Relaxed point defects in Ga2InSb2As (Cmc21)

Each is one defect in a periodic cell, named by the atoms that it adds and removes. Nearby atoms may have rearranged, and its site needn't be the most stable one. Unless it was free, the lattice is the bulk crystal's, which may come from another functional.

One As vacancy (As7Ga16In8Sb16, charge -3), relaxed in r2SCAN+rVV10:
47
Lattice="0 7.4441 -7.0879 0 7.4441 7.0879 12.8268 0 0" pbc="T T T"
Sb 4.185 6.257 -4.463
Sb 8.662 6.259 -4.474
Sb 10.697 9.974 -4.454
Sb 2.127 9.962 -4.44
As 6.415 9.862 -4.342
As 0.01 6.307 -4.247
Ga 10.854 5.028 -3.558
Ga 4.344 8.761 -3.585
Ga 8.487 8.768 -3.599
Ga 1.995 5.023 -3.546
In 6.425 4.886 -3.426
In 12.806 8.734 -2.802
Sb 4.089 1.168 -0.933
Sb 8.742 1.162 -0.945
Sb 2.041 5.089 -0.88
Sb 10.793 5.084 -0.89
Sb 4.221 8.635 -0.927
Sb 8.578 8.63 -0.945
Sb 2.13 12.111 -0.886
Sb 10.715 12.1 -0.896
As 6.415 4.947 -0.768
As 6.421 12.529 -0.755
As 12.825 1.331 -0.715
Ga 11.112 9.329 -0.269
Ga 1.673 9.353 -0.247
Ga 4.355 6.129 -0.087
Ga 8.475 6.122 -0.094
Ga 2.007 2.549 0.014
Ga 10.812 2.549 0.001
Ga 4.25 13.51 -0.034
Ga 8.589 13.505 -0.039
In 6.415 2.431 0.086
In 6.404 10.027 0.145
In 12.821 7.079 0.2
In 0.001 13.685 0.176
Sb 2.187 10.019 2.506
Sb 10.675 10.025 2.493
Sb 4.181 6.27 2.599
Sb 8.657 6.262 2.592
As 0.01 6.182 2.796
As 6.425 9.831 2.8
Ga 2.035 5.008 3.546
Ga 10.809 5.01 3.538
Ga 4.294 8.77 3.501
Ga 8.566 8.767 3.481
In 6.418 4.914 3.665
In 0.014 8.664 3.733

One As vacancy (As7Ga16In8Sb16, charge +1), relaxed in r2SCAN+rVV10:
47
Lattice="0 7.4441 -7.0879 0 7.4441 7.0879 12.8268 0 0" pbc="T T T"
Sb 4.192 6.245 -4.486
Sb 8.644 6.238 -4.493
As 6.42 9.845 -4.344
Sb 2.066 9.91 -4.314
Sb 10.754 9.903 -4.336
As -0.001 6.26 -4.152
Ga 2.028 5.024 -3.572
Ga 10.802 5.002 -3.589
Ga 4.347 8.745 -3.639
Ga 8.483 8.73 -3.625
In 6.417 4.886 -3.427
In 12.807 8.587 -2.626
Sb 4.288 8.578 -0.987
Sb 8.573 8.592 -0.976
Sb 2.141 12.421 -0.99
Sb 10.689 12.366 -0.984
Sb 4.14 1.206 -0.923
Sb 8.699 1.186 -0.94
Sb 2.188 4.927 -0.916
Sb 10.61 4.894 -0.937
As 0.006 1.309 -0.779
As 6.412 4.996 -0.779
As 6.41 12.501 -0.774
In 12.788 6.515 -0.114
Ga 10.697 9.868 -0.118
Ga 2.269 9.967 -0.064
Ga 4.369 6.113 -0.024
Ga 8.448 6.12 -0.035
Ga 4.334 13.598 -0.039
Ga 8.501 13.572 -0.044
Ga 1.99 2.433 0.084
Ga 10.84 2.413 0.068
In 6.424 2.506 0.093
In 6.418 10.047 0.186
In 12.812 13.779 0.275
Sb 10.654 9.978 2.539
Sb 4.206 6.236 2.613
Sb 8.627 6.228 2.607
As 12.819 6.173 2.591
Sb 2.186 9.987 2.578
As 6.423 9.829 2.812
Ga 2.012 5.024 3.426
Ga 10.809 5.006 3.436
Ga 4.333 8.717 3.506
Ga 8.509 8.713 3.491
In 6.416 4.86 3.677
In 12.819 8.567 3.67

One As vacancy (As7Ga16In8Sb16, charge -1), relaxed in r2SCAN+rVV10:
47
Lattice="0 7.4441 -7.0879 0 7.4441 7.0879 12.8268 0 0" pbc="T T T"
Sb 4.182 6.241 -4.494
Sb 2.322 10.06 -4.527
Sb 8.655 6.251 -4.441
As 6.495 9.84 -4.337
Sb 10.82 9.92 -4.297
As 0.022 6.294 -4.191
Ga 1.998 4.972 -3.612
Ga 4.433 8.734 -3.616
Ga 8.553 8.743 -3.551
Ga 10.824 5.065 -3.503
In 6.417 4.888 -3.416
In 0.351 8.74 -2.927
Sb 4.106 1.211 -1.025
Sb 4.232 8.616 -0.972
Sb 2.164 12.325 -0.977
Sb 8.744 1.117 -0.866
Sb 10.615 4.933 -0.857
Sb 1.944 5.115 -0.934
Sb 8.58 8.602 -0.894
As 6.34 4.953 -0.766
Sb 10.746 12.081 -0.837
As 6.427 12.516 -0.76
As 0.023 1.321 -0.715
Ga 1.786 9.67 -0.557
Ga 2.022 2.572 -0.052
Ga 4.266 6.109 -0.11
Ga 4.313 13.59 -0.059
Ga 8.38 6.104 -0.033
Ga 8.589 13.463 -0.004
In 6.411 2.437 0.084
Ga 10.848 2.44 0.109
In 12.473 6.931 0.116
Ga 10.954 9.406 0.095
In 6.391 10.035 0.168
In 12.818 13.725 0.221
Sb 2.094 9.959 2.333
Sb 8.663 6.231 2.64
Sb 4.225 6.276 2.555
As 12.804 6.18 2.732
Sb 10.618 10.023 2.685
As 6.424 9.84 2.81
Ga 4.276 8.771 3.387
Ga 2.058 5.096 3.46
Ga 10.829 4.991 3.588
Ga 8.504 8.717 3.567
In 6.418 4.881 3.673
In 0.007 8.619 3.736

One As vacancy (As7Ga16In8Sb16, charge -2, atomic moments summing to 0.5 μB), loosely relaxed in r2SCAN+rVV10:
47
Lattice="0 7.4441 -7.0879 0 7.4441 7.0879 12.8268 0 0" pbc="T T T"
Sb 8.663 6.25 -4.49
Sb 10.603 10.01 -4.492
Sb 4.188 6.253 -4.45
Sb 2.059 9.933 -4.366
As 6.368 9.851 -4.335
As 0.001 6.277 -4.237
Ga 10.847 4.99 -3.584
Ga 8.437 8.748 -3.608
Ga 4.303 8.751 -3.561
Ga 2.01 5.045 -3.519
In 6.43 4.886 -3.419
In 12.631 8.7 -2.876
Sb 8.733 1.191 -0.987
Sb 8.601 8.632 -0.964
Sb 4.093 1.148 -0.899
Sb 2.121 5.034 -0.86
Sb 10.84 5.109 -0.912
Sb 4.231 8.629 -0.898
Sb 2.107 12.098 -0.864
Sb 10.689 12.183 -0.946
As 6.45 4.957 -0.763
As 6.413 12.53 -0.758
As 12.811 1.324 -0.715
Ga 11.127 9.469 -0.42
Ga 4.401 6.128 -0.053
Ga 8.516 6.126 -0.102
Ga 8.562 13.547 -0.055
Ga 10.808 2.563 -0.024
Ga 1.774 9.404 -0.019
Ga 4.245 13.494 -0.017
In 6.415 2.441 0.089
Ga 1.991 2.501 0.06
In 0.163 7.044 0.118
In 6.428 10.038 0.151
In 12.821 13.696 0.188
Sb 10.708 9.992 2.416
Sb 4.176 6.245 2.626
Sb 8.632 6.266 2.574
Sb 2.213 10.015 2.622
As 0.013 6.188 2.743
As 6.427 9.837 2.798
Ga 8.567 8.766 3.434
Ga 10.79 5.044 3.491
Ga 4.332 8.734 3.539
Ga 2.007 4.998 3.562
In 6.417 4.895 3.672
In 0.002 8.639 3.738

One As vacancy (As7Ga16In8Sb16, charge -4, atomic moments summing to 0.6 μB), relaxed in r2SCAN+rVV10:
47
Lattice="0 7.4441 -7.0879 0 7.4441 7.0879 12.8268 0 0" pbc="T T T"
Sb 4.171 6.262 -4.458
Sb 8.669 6.262 -4.459
Sb 2.128 9.96 -4.442
Sb 10.713 9.96 -4.446
As 0.004 6.234 -4.284
As 6.422 9.849 -4.298
Ga 1.994 4.969 -3.563
Ga 10.846 4.969 -3.561
Ga 4.326 8.761 -3.545
Ga 8.515 8.766 -3.548
In 6.419 4.893 -3.431
In 0.001 8.633 -2.835
Sb 4.156 1.196 -0.927
Sb 8.673 1.191 -0.927
Sb 2.081 5.02 -0.897
Sb 10.742 5.007 -0.894
Sb 4.076 8.705 -0.89
Sb 8.742 8.701 -0.895
Sb 2.177 12.169 -0.886
Sb 10.664 12.163 -0.887
As 6.408 5.045 -0.768
As 0.003 1.326 -0.729
As 6.419 12.502 -0.727
Ga 1.394 9.435 -0.271
Ga 11.41 9.414 -0.282
Ga 4.328 6.198 -0.09
Ga 8.493 6.191 -0.094
Ga 2.033 2.512 0.009
Ga 10.795 2.503 0.006
Ga 4.285 13.561 -0.035
Ga 8.551 13.556 -0.029
In 6.412 2.541 0.132
In 12.812 6.897 0.122
In 6.41 9.949 0.091
In 0.002 13.685 0.136
Sb 2.189 9.982 2.481
Sb 10.666 9.988 2.479
Sb 4.186 6.27 2.601
Sb 8.65 6.262 2.598
As 0.004 6.155 2.78
As 6.422 9.84 2.777
Ga 4.305 8.775 3.503
Ga 8.547 8.773 3.495
Ga 2.034 5.013 3.558
Ga 10.802 5.007 3.556
In 6.417 4.909 3.691
In 0.013 8.642 3.713

One Sb vacancy (As8Ga16In8Sb15, charge +3), relaxed in r2SCAN+rVV10:
47
Lattice="0 7.4441 -7.0879 0 7.4441 7.0879 12.8268 0 0" pbc="T T T"
Sb 4.158 6.229 -4.517
Sb 8.623 6.268 -4.473
Sb 10.603 10.048 -4.53
As 0.008 6.086 -4.311
As 6.458 9.893 -4.321
Ga 10.748 5 -3.581
Ga 8.502 8.726 -3.572
Ga 2.049 4.979 -3.541
In 6.425 4.899 -3.391
Ga 4.768 8.473 -3.407
In 12.412 8.405 -3.246
Sb 4.278 1.167 -0.939
Sb 8.628 1.177 -0.932
Sb 10.585 4.921 -0.948
Sb 2.212 4.96 -0.893
Sb 4.243 8.636 -0.869
Sb 8.634 8.637 -0.931
Sb 10.593 12.348 -0.894
Sb 2.221 12.358 -0.896
As 12.764 1.27 -0.763
As 6.431 5.049 -0.755
As 12.809 8.762 -0.703
As 6.443 12.482 -0.718
Ga 2.033 2.396 -0.55
Ga 10.745 2.467 -0.08
Ga 2.057 9.866 -0.068
Ga 4.392 13.588 -0.059
Ga 4.397 6.143 -0.034
Ga 8.466 6.182 -0.024
Ga 10.746 9.895 -0.005
Ga 8.477 13.624 -0.007
In 6.457 2.587 0.123
In 12.775 6.266 0.135
In 12.804 13.694 0.146
In 6.468 10.024 0.183
Sb 4.267 6.235 2.603
Sb 8.617 6.278 2.612
Sb 2.215 9.964 2.59
Sb 10.587 9.983 2.624
As 12.764 6.097 2.762
As 6.427 9.874 2.805
Ga 4.386 8.741 3.484
Ga 8.459 8.736 3.529
Ga 10.719 5.028 3.581
In 12.795 8.609 3.645
Ga 2.042 5.494 3.674
In 6.461 4.893 3.758

One Sb vacancy (As8Ga16In8Sb15, charge -3), loosely relaxed in r2SCAN+rVV10:
47
Lattice="0 7.4441 -7.0879 0 7.4441 7.0879 12.8268 0 0" pbc="T T T"
Sb 8.63 6.23 -4.477
Sb 10.644 9.962 -4.487
Sb 4.082 6.51 -4.431
As 0.108 6.347 -4.255
As 6.343 9.822 -4.293
Ga 3.774 9.39 -3.947
Ga 10.885 5.125 -3.576
Ga 8.455 8.754 -3.616
In 0.444 9.112 -3.602
Ga 2.064 5.034 -3.502
In 6.284 4.986 -3.431
Sb 4.112 8.628 -1.098
Sb 8.632 1.197 -0.968
Sb 10.647 12.355 -0.964
Sb 4.153 1.188 -0.88
Sb 10.66 4.907 -0.93
Sb 8.625 8.659 -0.947
Sb 2.229 12.293 -0.901
Sb 2.258 4.734 -0.827
As 6.395 5.059 -0.77
As 0.038 8.735 -0.844
As 6.413 12.463 -0.775
As 0.123 1.35 -0.717
Ga 10.824 2.387 -0.057
Ga 8.483 6.164 -0.076
Ga 10.837 9.864 -0.05
Ga 8.478 13.583 -0.055
Ga 4.317 6.197 -0.01
Ga 4.361 13.598 0.008
In 6.414 2.555 0.149
Ga 2.058 9.837 0.059
In 6.302 9.953 0.086
In 0.095 6.262 0.16
In 0.033 13.746 0.155
Ga 2.132 2.314 0.686
Sb 4.027 6.061 2.645
Sb 8.624 6.334 2.584
Sb 10.71 10.015 2.618
Sb 2.185 9.952 2.682
As 0.175 5.906 2.818
As 6.289 9.859 2.766
Ga 10.786 5.033 3.431
Ga 2.065 4.167 3.548
Ga 8.446 8.854 3.46
In 6.407 4.893 3.619
Ga 4.29 8.612 3.569
In 0.024 8.447 3.735

One Sb vacancy (As8Ga16In8Sb15, charge +1), relaxed in r2SCAN+rVV10:
47
Lattice="0 7.4441 -7.0879 0 7.4441 7.0879 12.8268 0 0" pbc="T T T"
Sb 4.177 6.21 -4.496
Sb 8.618 6.223 -4.465
Sb 10.67 9.965 -4.455
As 0.102 6.439 -4.26
As 6.457 9.886 -4.279
Ga 1.991 5.046 -3.567
Ga 10.892 5.18 -3.585
Ga 8.516 8.69 -3.541
In 0.494 9.186 -3.534
In 6.406 4.835 -3.377
Ga 4.665 8.516 -3.388
Sb 10.605 4.942 -0.955
Sb 4.232 1.147 -0.884
Sb 8.627 1.197 -0.935
Sb 2.184 4.974 -0.912
Sb 8.638 8.652 -0.902
As 0.011 8.777 -0.857
Sb 2.177 12.316 -0.938
Sb 10.601 12.37 -0.943
Sb 4.167 8.63 -0.822
As 12.719 1.264 -0.748
As 6.414 5.04 -0.737
As 6.427 12.481 -0.741
Ga 1.981 2.414 -0.515
Ga 10.813 9.906 -0.055
Ga 4.348 13.542 -0.055
Ga 10.722 2.498 -0.004
Ga 4.367 6.116 0.03
Ga 8.467 6.183 -0.026
Ga 8.475 13.615 -0.018
In 12.771 6.327 0.15
Ga 1.967 9.894 0.054
In 6.439 2.566 0.157
In 6.425 10.009 0.167
In 12.815 13.682 0.201
Sb 8.595 6.328 2.615
Sb 10.68 10.082 2.598
Sb 4.009 6.033 2.657
Sb 2.177 9.966 2.682
As 12.813 6.043 2.785
As 6.344 9.79 2.807
Ga 1.841 4.549 3.495
Ga 10.696 5.016 3.479
Ga 4.29 8.597 3.532
Ga 8.497 8.825 3.498
In 6.387 4.945 3.702
In 12.785 8.542 3.681

One Sb vacancy (As8Ga16In8Sb15, charge -1), loosely relaxed in r2SCAN+rVV10:
47
Lattice="0 7.4441 -7.0879 0 7.4441 7.0879 12.8268 0 0" pbc="T T T"
Sb 8.628 6.221 -4.483
Sb 10.643 9.966 -4.497
Sb 4.077 6.536 -4.372
As 0.067 6.219 -4.321
As 6.355 9.848 -4.248
In 0.472 8.908 -4.01
Ga 10.842 5.054 -3.593
Ga 8.458 8.711 -3.559
Ga 3.914 9.332 -3.555
Ga 2.06 5.021 -3.481
In 6.3 5.005 -3.401
Sb 8.549 1.204 -0.954
As 0.077 8.768 -1.046
Sb 10.604 12.325 -0.997
Sb 10.655 4.919 -0.948
Sb 4.147 8.63 -0.923
Sb 8.597 8.649 -0.91
Sb 2.246 12.298 -0.921
As 12.721 1.244 -0.819
Sb 2.219 4.75 -0.791
Sb 4.044 1.219 -0.733
As 6.41 5.048 -0.749
As 6.402 12.492 -0.719
Ga 10.703 2.425 -0.059
Ga 10.848 9.84 -0.141
Ga 4.342 6.145 0.003
Ga 8.486 6.161 -0.05
Ga 2.016 9.848 0.034
Ga 8.479 13.601 -0.046
In 0.075 6.337 0.102
Ga 4.343 13.607 0.07
In 12.806 13.656 0.106
In 6.353 2.569 0.193
In 6.341 10 0.182
Ga 1.765 2.284 0.441
Sb 10.703 9.971 2.544
Sb 8.711 6.325 2.601
Sb 4.25 6.218 2.666
Sb 2.167 9.976 2.661
As 0.285 5.868 2.757
As 6.298 9.886 2.85
Ga 10.886 5.025 3.425
Ga 2.408 4.442 3.508
Ga 8.456 8.835 3.472
In 0.035 8.422 3.646
In 6.523 4.904 3.691
Ga 4.25 8.725 3.669

One Sb vacancy (As8Ga16In8Sb15, charge -2, atomic moments summing to 0.6 μB), loosely relaxed in r2SCAN+rVV10:
47
Lattice="0 7.4441 -7.0879 0 7.4441 7.0879 12.8268 0 0" pbc="T T T"
Sb 8.628 6.224 -4.482
Sb 10.642 9.962 -4.505
Sb 4.064 6.523 -4.415
As 0.069 6.268 -4.307
As 6.359 9.839 -4.274
In 0.427 8.97 -3.732
Ga 3.878 9.337 -3.703
Ga 10.857 5.071 -3.59
Ga 8.465 8.733 -3.589
Ga 2.049 5.033 -3.498
In 6.289 5.003 -3.42
Sb 8.587 1.203 -0.963
Sb 4.138 8.643 -1.003
Sb 10.619 12.34 -0.981
Sb 10.656 4.911 -0.943
As 0.053 8.747 -0.915
Sb 8.61 8.656 -0.93
Sb 2.233 12.291 -0.949
Sb 4.077 1.226 -0.799
As 0.037 1.315 -0.764
Sb 2.234 4.755 -0.822
As 6.401 5.059 -0.763
As 6.398 12.493 -0.751
Ga 10.77 2.398 -0.074
Ga 8.484 6.162 -0.063
Ga 10.836 9.852 -0.089
Ga 8.472 13.598 -0.052
Ga 4.325 6.177 -0.016
Ga 2.039 9.856 0.045
Ga 4.332 13.614 0.024
In 0.081 6.292 0.141
In 6.33 9.994 0.133
In 0.001 13.711 0.109
In 6.377 2.564 0.166
Ga 1.931 2.342 0.657
Sb 4.139 6.148 2.646
Sb 8.673 6.323 2.593
Sb 10.709 9.975 2.586
Sb 2.177 9.969 2.666
As 0.249 5.862 2.789
As 6.299 9.879 2.805
Ga 10.845 5.021 3.427
Ga 2.297 4.258 3.468
Ga 8.45 8.837 3.465
Ga 4.272 8.681 3.624
In 6.464 4.903 3.651
In 0.043 8.42 3.691

One Sb vacancy (As8Ga16In8Sb15, charge -4, atomic moments summing to 0.6 μB), relaxed in r2SCAN+rVV10:
47
Lattice="0 7.4441 -7.0879 0 7.4441 7.0879 12.8268 0 0" pbc="T T T"
Sb 8.633 6.255 -4.463
Sb 4.11 6.46 -4.439
Sb 10.745 9.918 -4.438
As 0.061 6.265 -4.257
As 6.264 9.769 -4.265
Ga 3.613 9.315 -3.95
Ga 10.85 5.064 -3.572
Ga 8.46 8.807 -3.64
In 0.614 8.996 -3.613
Ga 2.063 5.017 -3.533
In 6.309 4.96 -3.433
Sb 4.125 8.653 -1.097
Sb 8.631 8.656 -0.955
Sb 2.226 12.309 -0.98
Sb 10.648 12.368 -0.96
Sb 4.121 1.207 -0.868
Sb 8.63 1.216 -0.933
Sb 2.247 4.782 -0.854
Sb 10.661 4.907 -0.916
As 6.389 5.053 -0.767
As 0.039 8.767 -0.841
As 6.412 12.475 -0.778
As 0.14 1.371 -0.691
Ga 8.476 6.157 -0.073
Ga 10.84 2.395 -0.015
Ga 4.318 6.229 -0.02
Ga 2.063 9.871 0.047
Ga 10.83 9.87 -0.048
Ga 4.343 13.597 0.003
Ga 8.477 13.594 -0.043
In 6.319 9.961 0.093
In 6.381 2.553 0.18
In 0.085 6.309 0.158
In 0.057 13.744 0.159
Ga 2.125 2.417 0.736
Sb 4.066 6.134 2.636
Sb 8.614 6.267 2.592
Sb 10.664 9.985 2.62
Sb 2.201 9.947 2.676
As 0.136 5.981 2.813
As 6.341 9.851 2.774
Ga 2.061 4.231 3.38
Ga 10.802 5.004 3.432
Ga 8.45 8.779 3.488
In 6.377 4.846 3.617
Ga 4.327 8.635 3.577
In 0.015 8.489 3.754

One Ga vacancy (As8Ga15In8Sb16, charge -3), loosely relaxed in r2SCAN+rVV10:
47
Lattice="0 7.4441 -7.0879 0 7.4441 7.0879 12.8268 0 0" pbc="T T T"
Sb 8.624 6.242 -4.48
Sb 4.195 6.278 -4.483
Sb 10.633 9.958 -4.497
As 0.012 6.145 -4.314
As 6.386 9.826 -4.313
Ga 10.798 5.023 -3.56
Ga 8.467 8.739 -3.587
Ga 4.249 8.787 -3.584
Ga 2.062 5.035 -3.484
In 6.384 4.892 -3.386
In 0.115 8.654 -3.429
Sb 8.592 1.22 -0.925
Sb 2.219 4.645 -0.863
Sb 10.645 4.895 -0.906
Sb 8.634 8.633 -0.926
Sb 4.186 8.65 -0.928
Sb 2.216 12.368 -0.894
Sb 10.651 12.369 -0.937
Sb 3.905 1.278 -0.848
As 0.023 8.755 -0.762
As 6.42 12.476 -0.771
As 6.378 5.04 -0.735
As 0.257 1.494 -0.64
Ga 10.857 2.354 -0.093
Ga 4.243 6.149 -0.074
Ga 8.477 13.609 -0.063
Ga 4.388 13.7 -0.074
Ga 8.471 6.13 -0.046
Ga 2.054 9.907 0.015
Ga 10.803 9.883 -0.025
In 6.266 2.499 0.093
In 0.126 6.25 0.114
In 0.012 13.871 0.104
In 6.4 10.002 0.151
Sb 2.205 2.535 2.331
Sb 8.625 6.249 2.612
Sb 4.158 6.258 2.612
Sb 2.207 9.983 2.65
Sb 10.652 9.97 2.631
As 0.03 6.134 2.793
As 6.392 9.841 2.799
Ga 2.048 4.878 3.536
Ga 10.798 4.997 3.486
Ga 8.469 8.741 3.506
Ga 4.348 8.698 3.626
In 6.381 4.873 3.654
In 0.018 8.585 3.836

One Ga vacancy (As8Ga15In8Sb16, charge -2, atomic moments summing to 0.6 μB), loosely relaxed in r2SCAN+rVV10:
47
Lattice="0 7.4441 -7.0879 0 7.4441 7.0879 12.8268 0 0" pbc="T T T"
Sb 8.628 6.247 -4.485
Sb 4.192 6.288 -4.467
Sb 10.63 9.964 -4.497
As 0.018 6.15 -4.304
As 6.39 9.825 -4.31
Ga 10.794 5.03 -3.565
Ga 8.471 8.742 -3.585
Ga 4.25 8.807 -3.578
Ga 2.062 5.014 -3.511
In 6.397 4.899 -3.393
In 0.113 8.672 -3.437
Sb 8.592 1.193 -0.933
Sb 3.88 1.36 -0.86
Sb 2.278 4.658 -0.884
Sb 10.631 4.882 -0.915
Sb 4.165 8.628 -0.929
Sb 8.632 8.649 -0.927
Sb 2.208 12.367 -0.902
Sb 10.658 12.36 -0.933
As 0.039 8.727 -0.77
As 6.375 12.504 -0.771
As 6.414 5.029 -0.74
As 0.25 1.496 -0.646
Ga 10.841 2.335 -0.087
Ga 8.468 13.581 -0.062
Ga 4.31 6.126 -0.034
Ga 8.483 6.145 -0.033
Ga 2.05 9.888 0.021
Ga 10.817 9.864 -0.024
Ga 4.34 13.716 -0.049
In 6.285 2.489 0.098
In 0.1 6.206 0.123
In 6.382 10.002 0.143
In 0.012 13.861 0.115
Sb 2.209 2.541 2.316
Sb 4.161 6.26 2.633
Sb 8.625 6.253 2.618
Sb 2.204 9.963 2.64
Sb 10.651 9.974 2.626
As 0.027 6.133 2.792
As 6.394 9.847 2.789
Ga 2.044 4.887 3.535
Ga 10.795 5.002 3.491
Ga 8.47 8.749 3.504
Ga 4.356 8.722 3.62
In 6.385 4.875 3.658
In 0.003 8.592 3.83

One In vacancy (As8Ga16In7Sb16, charge -3), relaxed in r2SCAN+rVV10:
47
Lattice="0 7.4441 -7.0879 0 7.4441 7.0879 12.8268 0 0" pbc="T T T"
Sb 4.166 6.267 -4.456
Sb 8.658 6.266 -4.448
Sb 1.877 9.782 -4.352
As 6.417 9.815 -4.289
Sb 10.961 9.785 -4.34
As 12.825 6.42 -4.181
Ga 1.928 5.043 -3.627
Ga 10.898 5.042 -3.618
Ga 4.237 8.811 -3.641
Ga 8.598 8.812 -3.633
In 6.411 4.902 -3.422
As 12.817 8.777 -1.063
Sb 4.157 8.658 -0.95
Sb 4.167 1.205 -0.907
Sb 8.66 1.206 -0.903
Sb 2.165 4.916 -0.949
Sb 10.652 4.905 -0.943
Sb 8.66 8.656 -0.947
Sb 2.178 12.345 -0.944
Sb 10.637 12.344 -0.94
As 6.405 5.054 -0.76
As 6.41 12.492 -0.761
As 0 1.318 -0.732
Ga 4.322 6.171 -0.054
Ga 8.495 6.166 -0.056
Ga 1.927 9.84 -0.048
Ga 10.889 9.843 -0.041
Ga 4.328 13.596 -0.025
Ga 8.491 13.597 -0.017
Ga 2.033 2.477 0.097
Ga 10.801 2.47 0.106
In 12.819 6.438 0.113
In 6.409 9.984 0.127
In 6.412 2.561 0.151
In 12.821 13.724 0.275
Sb 4.164 6.226 2.613
Sb 8.659 6.221 2.609
Sb 2.198 9.984 2.607
Sb 10.618 9.99 2.614
As 12.821 6.123 2.779
As 6.413 9.831 2.794
Ga 2.016 4.871 3.459
Ga 10.8 4.868 3.461
Ga 4.331 8.714 3.521
Ga 8.493 8.709 3.527
In 6.412 4.867 3.66
In 12.821 8.59 3.719

One In vacancy (As8Ga16In7Sb16, charge -2, atomic moments summing to 0.6 μB), relaxed in r2SCAN+rVV10:
47
Lattice="0 7.4441 -7.0879 0 7.4441 7.0879 12.8268 0 0" pbc="T T T"
Sb 4.179 6.273 -4.454
Sb 8.648 6.273 -4.452
Sb 1.894 9.783 -4.356
As 6.419 9.829 -4.296
Sb 10.956 9.781 -4.336
As 0.004 6.401 -4.22
Ga 1.953 5.07 -3.597
Ga 10.873 5.077 -3.592
Ga 4.251 8.822 -3.631
Ga 8.587 8.826 -3.626
In 6.412 4.899 -3.415
As 12.812 8.772 -1.09
Sb 4.169 1.196 -0.913
Sb 8.659 1.202 -0.91
Sb 2.167 4.914 -0.932
Sb 10.65 4.897 -0.93
Sb 4.154 8.656 -0.948
Sb 8.659 8.656 -0.946
Sb 2.185 12.328 -0.935
Sb 10.632 12.332 -0.932
As 6.408 5.052 -0.759
As 6.411 12.488 -0.763
As -0.001 1.318 -0.747
Ga 4.328 6.164 -0.053
Ga 8.495 6.161 -0.053
Ga 1.918 9.812 -0.045
Ga 10.891 9.822 -0.036
Ga 4.334 13.585 -0.022
Ga 8.486 13.589 -0.018
Ga 2.038 2.449 0.093
Ga 10.799 2.444 0.108
In 6.412 2.554 0.145
In 12.815 6.432 0.112
In 6.407 9.98 0.127
In 12.824 13.718 0.24
Sb 4.151 6.226 2.606
Sb 8.668 6.228 2.605
Sb 2.19 10 2.602
Sb 10.629 10.01 2.613
As 12.818 6.119 2.773
As 6.411 9.828 2.79
Ga 2.01 4.891 3.482
Ga 10.798 4.885 3.482
Ga 4.324 8.726 3.519
Ga 8.496 8.729 3.526
In 6.41 4.887 3.659
In 12.821 8.599 3.712

One interstitial As atom (As9Ga16In8Sb16, charge +1), relaxed in r2SCAN+rVV10:
49
Lattice="0 7.4441 -7.0879 0 7.4441 7.0879 12.8268 0 0" pbc="T T T"
Sb 4.141 6.154 -4.484
Sb 8.571 6.203 -4.477
Sb 10.568 9.866 -4.488
Sb 2.194 9.963 -4.489
As 0.023 6.168 -4.334
As 6.256 9.708 -4.236
Ga 2.001 4.944 -3.567
Ga 10.813 5.121 -3.614
Ga 4.225 8.584 -3.56
Ga 8.356 8.653 -3.584
In 6.358 4.836 -3.391
In 0.031 8.604 -3.35
Sb 10.643 4.878 -1.008
Sb 4.141 1.164 -0.92
Sb 8.562 1.196 -0.898
Sb 2.152 4.893 -0.92
Sb 4.117 8.6 -0.919
Sb 8.545 8.643 -0.933
Sb 2.175 12.309 -0.911
Sb 10.538 12.36 -0.94
As 12.785 1.289 -0.759
As 6.363 12.476 -0.76
As 6.296 4.962 -0.737
As 12.761 8.756 -0.722
Ga 8.422 6.059 -0.256
Ga 10.742 2.418 -0.059
Ga 2.001 2.421 -0.037
Ga 4.284 6.154 -0.015
Ga 1.994 9.852 0.002
Ga 10.716 9.888 -0.019
Ga 4.298 13.587 -0.038
Ga 8.399 13.608 -0.037
In 6.316 9.998 0.134
In 12.795 13.707 0.112
In 6.335 2.491 0.22
In 12.781 6.282 0.154
As 8.497 4.688 2.114
Sb 9.597 7.053 2.096
Sb 4.236 6.249 2.619
Sb 2.178 9.924 2.629
Sb 10.649 10.122 2.637
As 0.059 6.082 2.794
As 6.356 9.828 2.774
Ga 10.848 4.902 3.54
Ga 2.12 4.962 3.546
Ga 4.332 8.704 3.54
Ga 8.44 8.88 3.578
In 6.371 4.781 3.708
In 12.791 8.584 3.692

One interstitial As atom (As9Ga16In8Sb16, charge +3), loosely relaxed in r2SCAN+rVV10:
49
Lattice="0 7.4441 -7.0879 0 7.4441 7.0879 12.8268 0 0" pbc="T T T"
Sb 4.145 6.224 -4.483
Sb 8.672 6.243 -4.507
Sb 2.234 9.918 -4.471
Sb 10.621 9.948 -4.476
As 12.815 6.04 -4.313
As 6.43 9.843 -4.331
Ga 10.767 4.959 -3.566
Ga 2.022 4.95 -3.545
Ga 4.508 8.614 -3.493
Ga 8.37 8.639 -3.509
In 6.416 4.921 -3.421
In 0.001 8.488 -3.399
Sb 4.269 1.163 -0.961
Sb 8.568 1.171 -0.966
Sb 2.175 4.918 -0.884
Sb 10.6 4.896 -0.916
Sb 4.201 8.621 -0.903
Sb 8.612 8.625 -0.909
Sb 2.214 12.365 -0.907
Sb 10.586 12.376 -0.912
As 6.393 5.045 -0.79
As 12.807 8.923 -0.803
As -0.001 1.312 -0.703
As 6.402 12.466 -0.736
Ga 2.144 2.371 -0.071
Ga 10.698 2.385 -0.068
Ga 8.442 6.141 -0.052
Ga 8.435 13.614 -0.057
Ga 4.362 6.14 -0.041
In 12.779 6.477 0.012
Ga 2.077 9.901 -0.046
Ga 10.72 9.92 -0.037
Ga 4.362 13.599 -0.041
In 6.414 2.589 0.122
In 12.815 13.697 0.141
In 6.411 10.005 0.154
As 0.056 3.882 1.601
Sb 8.566 6.247 2.577
Sb 4.272 6.256 2.589
Sb 2.266 9.943 2.591
Sb 10.561 9.944 2.598
As 12.823 6.135 2.735
As 6.416 9.881 2.779
Ga 4.408 8.72 3.501
Ga 8.426 8.708 3.499
Ga 2.153 5.072 3.556
Ga 10.686 5.07 3.554
In 6.421 4.85 3.73
In 0.004 8.818 3.755
